Relaxed structures: In0.4375Ga0.5625As/In0.4375Al0.5625As0.875Sb0.125 on InP(001)

Each layer is strained to the substrate's lattice, and an alloy is one quasirandom cell.

A superlattice of the two layers (Al13As44Ga14In21Sb4), relaxed in r2SCAN:
96
Lattice="8.3226 0 0 0 8.3226 0 0 0 35.1478" pbc="T T T"
In 8.289 0.033 0.771
Ga 4.158 4.189 0.757
Ga 4.187 8.294 0.759
In 8.321 4.125 0.872
As 2.213 4.233 2.232
As 2.176 8.252 2.193
As 6.14 0.003 2.284
As 6.106 4.168 2.269
Ga 6.162 2.1 3.649
Ga 2.136 6.242 3.62
Ga 6.189 6.233 3.635
In 2.15 2.079 3.701
As 0.001 6.167 4.919
As 8.201 2.178 5.03
As 4.163 6.252 5.06
As 4.281 2.075 5.208
Ga 8.278 4.209 6.429
Ga 4.191 4.206 6.469
Ga 4.204 8.281 6.485
In 8.285 8.297 6.459
As 2.188 0.005 7.847
As 2.079 4.168 7.755
As 6.229 4.277 7.874
As 6.139 8.221 7.965
In 2.151 2.109 9.379
In 6.192 2.106 9.381
In 2.139 6.224 9.378
Ga 6.191 6.23 9.379
As 8.218 6.257 10.731
As 0.01 2.066 10.85
As 4.277 6.226 10.934
As 4.174 2.092 11.052
In 8.278 4.201 12.315
Ga 4.216 4.194 12.363
Ga 4.205 8.285 12.361
In 8.289 8.28 12.372
As 2.171 4.279 13.7
As 2.193 8.204 13.775
As 6.138 0.003 13.896
As 6.163 4.158 13.863
In 2.118 2.117 15.162
Ga 2.145 6.2 15.201
Ga 6.193 6.225 15.23
Ga 6.193 2.098 15.257
As 0.014 6.214 16.493
As 8.251 2.1 16.607
As 4.162 6.134 16.65
As 4.222 2.196 16.71
In 0.056 8.278 18.092
In 4.121 8.317 18.097
Al 4.179 4.172 18.154
In 8.296 4.2 18.183
As 2.203 4.244 19.606
As 6.108 4.159 19.689
As 2.098 8.247 19.721
Sb 6.243 0.015 19.817
Al 2.225 6.215 21.085
In 2.115 2.117 21.174
Al 6.204 2.226 21.227
Al 6.099 6.111 21.165
Sb 0.011 6.123 22.521
As 8.223 2.211 22.611
As 4.261 2.094 22.72
As 4.157 6.226 22.656
In 8.252 0.061 24.105
Al 8.282 4.09 24.143
Al 4.192 4.165 24.061
Al 4.21 8.316 24.057
As 2.093 4.138 25.334
As 2.191 0.012 25.441
As 6.22 4.156 25.532
As 6.108 0 25.649
In 2.114 6.19 26.936
In 2.122 2.124 26.965
Al 6.204 2.114 26.974
Al 6.212 6.203 26.956
As 8.226 6.213 28.35
As 8.233 2.096 28.376
As 4.266 6.101 28.447
As 4.259 2.219 28.458
In 4.151 0.003 29.827
In 0.017 8.3 29.91
Al 4.203 4.154 29.956
In 8.269 4.171 29.997
As 2.208 4.231 31.379
As 2.127 8.24 31.449
As 6.098 4.124 31.533
Sb 6.199 0.029 31.633
Al 2.251 6.219 32.835
In 2.137 2.093 32.936
Al 6.084 6.11 32.96
Al 6.183 2.206 33.09
Sb 0.031 6.189 34.235
As 8.257 2.127 34.374
As 4.146 6.225 34.456
As 4.218 2.096 34.573
